Relaxed point defects in AlGeSe (R-3m)

Each is one defect in a periodic cell, named by the atoms that it adds and removes. Nearby atoms may have rearranged, and its site needn't be the most stable one. Unless it was free, the lattice is the bulk crystal's, which may come from another functional.

One Se vacancy (Al20Ge20Se19), relaxed in r2SCAN+rVV10:
59
Lattice="9.6477 -3.3421 0 -3.8591 2.228 -11.2647 -3.8591 15.5963 -11.2647" pbc="T T T"
Al -1.918 12.257 -19.633
Al 1.953 12.516 -19.638
Al -3.834 15.599 -19.627
Se 0.058 11.219 -18.597
Se -1.851 14.486 -18.592
Se -5.812 14.552 -18.589
Se 1.918 5.563 -15.201
Se -3.865 8.918 -15.195
Se 0.001 8.911 -15.227
Se 3.856 8.898 -15.232
Se -1.935 12.239 -15.241
Se 1.928 12.273 -15.24
Se -3.848 15.591 -15.248
Al 0.001 11.142 -14.166
Al 3.858 11.137 -14.192
Al -1.915 14.47 -14.187
Al 3.852 4.453 -14.141
Al -1.927 7.798 -14.146
Al 1.924 7.797 -14.146
Al -3.861 11.155 -14.131
Ge -3.854 4.463 -11.754
Ge 3.855 11.129 -11.755
Ge -1.913 14.474 -11.752
Ge 1.945 1.106 -11.665
Ge -0.009 4.446 -11.665
Ge 3.859 4.455 -11.698
Ge -1.934 7.798 -11.703
Ge 1.923 7.797 -11.704
Ge 0.007 11.139 -11.724
Ge -3.858 11.153 -11.676
Ge 3.897 -0.024 -10.83
Ge -1.961 3.318 -10.822
Ge 1.934 3.34 -10.786
Ge 5.786 3.333 -10.808
Ge -0.008 6.684 -10.793
Ge 3.853 6.688 -10.802
Ge -1.921 10.031 -10.807
Ge 1.932 10.028 -10.813
Ge 5.795 10.062 -10.826
Ge -0.001 13.359 -10.807
Al 4.055 -0.116 -8.377
Al -2.159 3.193 -8.37
Al 5.776 3.318 -8.364
Al 3.875 6.717 -8.359
Al -1.939 10.058 -8.364
Al 1.908 3.318 -8.345
Al -0.028 6.648 -8.35
Se -0.08 2.225 -7.322
Se 3.874 2.15 -7.32
Se -1.982 5.479 -7.324
Se 1.935 5.57 -7.295
Se 5.789 5.567 -7.308
Se -0.008 8.911 -7.306
Se 7.708 0.001 -3.969
Se 1.947 3.343 -3.964
Se 3.892 -0.005 -3.947
Al 5.811 -1.122 -2.853
Al 0.004 2.23 -2.926
Al 3.852 2.217 -2.858
